Relaxed structures: Fd-3m YNi2(100) on Pnma Sb2S3(100)

5 cells of YNi2(100) on 3 of Sb2S3(100), with [031] along [001]; the film is strained by +2.6% and −0.1% in the plane and −1.1% along its normal. The learned potential PET-MAD placed the film on the substrate, for up to three pairs of terminations. DFT then relaxed up to 6 Å on each side of the interface, with the rest of the substrate held and the rest of the film rigid, and the same atoms of each slab alone.

The interface (70 Ni, 72 S, 48 Sb and 35 Y atoms), relaxed in r2SCAN+rVV10:
225
Lattice="0 11.2201 0 -11.5166 0 0 0 0 48" pbc="T T F"
S -10.566 2.081 6.662
S -6.727 2.081 6.662
S -2.888 2.081 6.662
Sb -8.645 0.428 7.351
Sb -4.806 0.428 7.351
Sb -0.967 0.428 7.351
S -8.645 4.945 7.402
S -4.807 4.945 7.402
S -0.968 4.945 7.402
S -10.561 9.772 8.478
S -6.722 9.772 8.478
S -2.883 9.772 8.478
Sb -10.565 3.829 8.589
Sb -6.726 3.829 8.589
Sb -2.887 3.829 8.589
Sb -8.642 7.598 9.339
Sb -4.803 7.598 9.339
Sb -0.964 7.598 9.339
S -8.642 1.307 9.622
S -4.803 1.307 9.622
S -0.964 1.307 9.622
S -10.562 6.249 10.373
S -6.724 6.249 10.373
S -2.885 6.249 10.373
Sb -10.568 10.801 10.714
Sb -6.729 10.801 10.714
Sb -2.89 10.801 10.714
S -8.643 9.023 11.39
S -4.805 9.023 11.39
S -0.966 9.023 11.39
S -10.557 3.47 12.392
S -6.718 3.47 12.392
S -2.879 3.47 12.392
Sb -8.637 5.224 13.044
Sb -4.799 5.224 13.044
Sb -0.96 5.224 13.044
S -8.637 0.681 13.316
S -4.799 0.681 13.316
S -0.96 0.681 13.316
S -10.557 6.979 14.165
S -6.718 6.979 14.165
S -2.879 6.979 14.165
Sb -10.557 1.948 14.409
Sb -6.718 1.948 14.409
Sb -2.879 1.948 14.409
Sb -8.637 9.272 15.065
Sb -4.799 9.272 15.065
Sb -0.96 9.272 15.065
S -8.637 4.241 15.31
S -4.799 4.241 15.31
S -0.96 4.241 15.31
S -10.557 10.539 16.159
S -6.718 10.539 16.159
S -2.879 10.539 16.159
Sb -10.557 5.997 16.43
Sb -6.718 5.997 16.43
Sb -2.879 5.997 16.43
S -8.637 7.751 17.083
S -4.799 7.751 17.083
S -0.96 7.751 17.083
S -10.557 2.14 18.113
S -6.718 2.14 18.113
S -2.879 2.14 18.113
Sb -8.637 0.387 18.766
Sb -4.799 0.387 18.766
Sb -0.96 0.387 18.766
S -8.637 4.929 19.038
S -4.799 4.929 19.038
S -0.96 4.929 19.038
S -10.557 9.851 19.886
S -6.718 9.851 19.886
S -2.879 9.851 19.886
Sb -10.557 3.662 20.131
Sb -6.718 3.662 20.131
Sb -2.879 3.662 20.131
Sb -8.637 7.558 20.787
Sb -4.799 7.558 20.787
Sb -0.96 7.558 20.787
S -8.637 1.369 21.032
S -4.799 1.369 21.032
S -0.96 1.369 21.032
S -10.557 6.291 21.88
S -6.718 6.291 21.88
S -2.879 6.291 21.88
Sb -10.557 10.834 22.152
Sb -6.718 10.834 22.152
Sb -2.879 10.834 22.152
S -8.637 9.08 22.804
S -4.799 9.08 22.804
S -0.96 9.08 22.804
S -2.919 2.968 23.635
Sb -4.78 4.605 23.73
S -6.811 3.185 23.807
S -10.374 3.639 24.327
S -0.727 0.808 24.888
Sb -0.604 5.264 24.933
Sb -8.701 5.444 24.961
S -5.066 0.355 25.11
S -8.559 0.74 25.244
S -6.331 7.343 25.406
Sb -2.666 1.992 25.911
Sb -3.213 9.046 25.931
S -10.563 6.773 26.005
Sb -6.699 2.235 26.097
S -4.458 4.373 26.169
Sb -10.51 1.53 26.502
Sb -7.737 9.052 26.533
S -1.222 3.829 26.957
S -8.035 4.348 27.136
Sb -5.245 10.429 27.299
Sb -5.451 6.192 27.433
S -10.85 10.408 27.522
S -3.065 7.244 27.673
Y -1.681 9.779 28.515
S -8.34 7.983 28.734
Sb -4.135 3.978 29.329
Sb -10.311 5.202 29.298
Y -1.023 3.297 29.569
S -2.249 0.829 29.797
S -8.122 0.949 29.85
S -0.323 7.795 29.783
Y -5.3 1.03 29.94
Y -7.296 5.462 29.901
Y -9.801 9.927 29.892
Y -3.131 7.14 30.448
S -5.705 7.584 30.516
Ni -7.757 8.202 31.004
Ni -5.079 9.564 31.099
Ni -0.618 5.885 31.214
Ni -9.938 7.086 31.166
Ni -2.918 10.507 31.247
Ni -0.601 0.405 31.268
Ni -9.839 1.391 31.283
Ni -7.563 2.523 31.306
Ni -5.426 3.589 31.326
Ni -2.774 4.692 31.31
Y -9.91 4.128 31.995
Y -2.982 2.131 32.145
Y -0.636 8.884 32.118
Y -7.444 10.829 32.182
Ni -8.294 6.45 32.84
Ni -9.303 8.785 32.847
Ni -0.048 2.021 32.949
Ni -7.121 4.271 32.912
Ni -3.358 8.847 32.912
Ni -10.454 10.998 32.929
Ni -4.677 11.089 32.89
Ni -5.86 2.031 33
Ni -1.144 4.264 32.956
Ni -2.269 6.545 32.983
Y -6.012 7.995 33.176
Y -4.352 4.703 33.539
Y -8.692 1.999 33.835
Y -10.97 6.514 33.8
Y -1.835 11.067 33.89
Ni -6.41 0.356 34.717
Ni -4.112 1.502 34.699
Ni -1.813 2.618 34.685
Ni -11.009 3.713 34.715
Ni -8.747 4.849 34.687
Ni -6.512 5.899 34.732
Ni -3.995 7.129 34.736
Ni -1.773 8.229 34.717
Ni -10.977 9.335 34.706
Ni -8.707 10.473 34.685
Y -8.548 7.771 35.411
Y -4.296 9.848 35.442
Y -6.342 3.171 35.527
Y -1.847 5.351 35.506
Y -11.01 0.927 35.556
Ni -8.136 0.927 36.417
Ni -2.377 0.928 36.421
Ni -9.287 3.172 36.421
Ni -3.529 3.171 36.417
Ni -10.439 5.415 36.417
Ni -4.681 5.416 36.421
Ni -5.832 7.659 36.417
Ni -0.074 7.66 36.421
Ni -6.984 9.904 36.421
Ni -1.226 9.903 36.417
Y -5.259 0.928 37.313
Y -0.653 3.172 37.313
Y -7.563 5.417 37.313
Y -2.956 7.661 37.313
Y -9.866 9.905 37.313
Ni -0.672 0.357 38.172
Ni -9.847 1.498 38.171
Ni -7.582 2.601 38.172
Ni -5.24 3.742 38.171
Ni -2.975 4.845 38.172
Ni -0.633 5.986 38.171
Ni -9.886 7.089 38.172
Ni -7.543 8.23 38.171
Ni -5.279 9.333 38.172
Ni -2.937 10.474 38.171
Y -2.954 2.05 39.043
Y -9.864 4.294 39.043
Y -5.258 6.538 39.043
Y -0.651 8.782 39.043
Y -7.561 11.026 39.043
Ni -0.063 2.027 39.846
Ni -5.843 2.072 39.847
Ni -6.973 4.271 39.846
Ni -1.236 4.316 39.847
Ni -2.366 6.515 39.846
Ni -8.146 6.56 39.847
Ni -9.276 8.759 39.846
Ni -3.54 8.804 39.847
Ni -10.45 11.048 39.847
Ni -4.67 11.003 39.846
Y -8.711 2.05 41.073
Y -4.104 4.293 41.073
Y -11.014 6.537 41.073
Y -6.408 8.781 41.073
Y -1.801 11.026 41.073
Ni -6.435 0.348 41.384
Ni -4.074 1.505 41.385
Ni -1.829 2.592 41.384
Ni -10.984 3.749 41.385
Ni -8.738 4.836 41.384
Ni -6.377 5.993 41.385
Ni -4.132 7.08 41.384
Ni -1.77 8.237 41.385
Ni -11.042 9.324 41.384
Ni -8.68 10.481 41.385

The strained slab of Fd-3m YNi2(100) alone (70 Ni and 35 Y atoms), relaxed in r2SCAN+rVV10:
105
Lattice="0 11.2201 0 -11.5166 0 0 0 0 25.6" pbc="T T F"
Y -1.867 10.996 6.72
Y -0.491 3.226 7.731
Y -9.662 10.282 7.731
Y -5.424 0.972 7.756
Y -3.495 7.425 8.144
Y -6.789 5.818 8.184
Ni -5.354 9.476 8.649
Ni -0.453 0.499 8.684
Ni -5.126 3.679 8.684
Ni -2.808 4.759 8.679
Ni -7.605 8.425 8.724
Ni -3.101 10.449 8.733
Ni -9.724 1.615 8.797
Ni -7.489 2.561 8.82
Ni -0.52 5.969 8.759
Ni -9.836 7.215 8.754
Y -0.621 8.816 9.337
Y -9.661 4.434 9.461
Y -2.919 2.114 9.555
Y -7.435 10.946 9.89
Ni -5.739 2.093 10.409
Ni -0.018 2.177 10.37
Ni -6.961 4.34 10.406
Ni -1.12 4.32 10.368
Ni -8.138 6.579 10.389
Ni -2.223 6.612 10.388
Ni -3.36 8.805 10.44
Ni -9.298 8.866 10.372
Ni -10.361 11.054 10.395
Ni -4.654 11.12 10.397
Y -4.241 4.781 10.941
Y -6 8.218 10.889
Y -8.661 2.145 11.335
Y -10.963 6.615 11.311
Y -1.718 11.059 11.283
Ni -1.748 2.668 12.148
Ni -10.954 3.797 12.146
Ni -10.958 9.41 12.14
Ni -6.318 0.448 12.244
Ni -4.017 1.562 12.158
Ni -8.675 4.918 12.16
Ni -6.423 5.955 12.241
Ni -3.912 7.177 12.248
Ni -1.691 8.285 12.15
Ni -8.693 10.529 12.238
Y -10.969 0.997 13.023
Y -6.236 3.244 12.994
Y -1.798 5.4 12.988
Y -8.544 7.805 12.961
Y -4.148 9.951 12.969
Ni -8.066 0.989 13.892
Ni -2.307 0.989 13.896
Ni -9.217 3.233 13.896
Ni -3.459 3.233 13.892
Ni -10.369 5.477 13.892
Ni -4.611 5.478 13.896
Ni -5.763 7.721 13.892
Ni -0.004 7.721 13.896
Ni -6.914 9.966 13.896
Ni -1.156 9.965 13.892
Y -5.189 0.99 14.788
Y -0.583 3.234 14.788
Y -7.493 5.478 14.788
Y -2.886 7.722 14.788
Y -9.796 9.966 14.788
Ni -0.602 0.419 15.647
Ni -9.777 1.559 15.646
Ni -7.512 2.663 15.647
Ni -5.17 3.803 15.646
Ni -2.905 4.907 15.647
Ni -0.563 6.047 15.646
Ni -9.816 7.151 15.647
Ni -7.473 8.291 15.646
Ni -5.209 9.395 15.647
Ni -2.867 10.536 15.646
Y -2.884 2.111 16.518
Y -9.794 4.355 16.518
Y -5.188 6.599 16.518
Y -0.581 8.843 16.518
Y -7.491 11.087 16.518
Ni -11.509 2.089 17.321
Ni -5.773 2.134 17.322
Ni -6.903 4.333 17.321
Ni -1.166 4.378 17.322
Ni -8.076 6.622 17.322
Ni -2.296 6.577 17.321
Ni -9.206 8.821 17.321
Ni -3.47 8.866 17.322
Ni -10.38 11.11 17.322
Ni -4.599 11.065 17.321
Y -8.641 2.111 18.548
Y -4.034 4.355 18.548
Y -10.944 6.599 18.548
Y -6.338 8.843 18.548
Y -1.731 11.087 18.548
Ni -6.365 0.41 18.859
Ni -4.004 1.567 18.86
Ni -1.758 2.654 18.859
Ni -10.914 3.811 18.86
Ni -8.668 4.898 18.859
Ni -6.307 6.055 18.86
Ni -4.062 7.142 18.859
Ni -1.7 8.299 18.86
Ni -10.972 9.386 18.859
Ni -8.61 10.543 18.86
